Relaxed crystal structures

Ni5O8 (R-3m), relaxed in PBE+U:
{"group": "R-3m", "cell": {"a": 5.759, "c": 14.769}, "sites": [["Ni", "3a", 0, 0, 0], ["Ni", "3b", 0, 0, 0.5], ["Ni", "9e", 0.5, 0, 0], ["O", "6c", 0, 0, 0.2686], ["O", "18h", 0.18, 0.36, 0.0689]]}
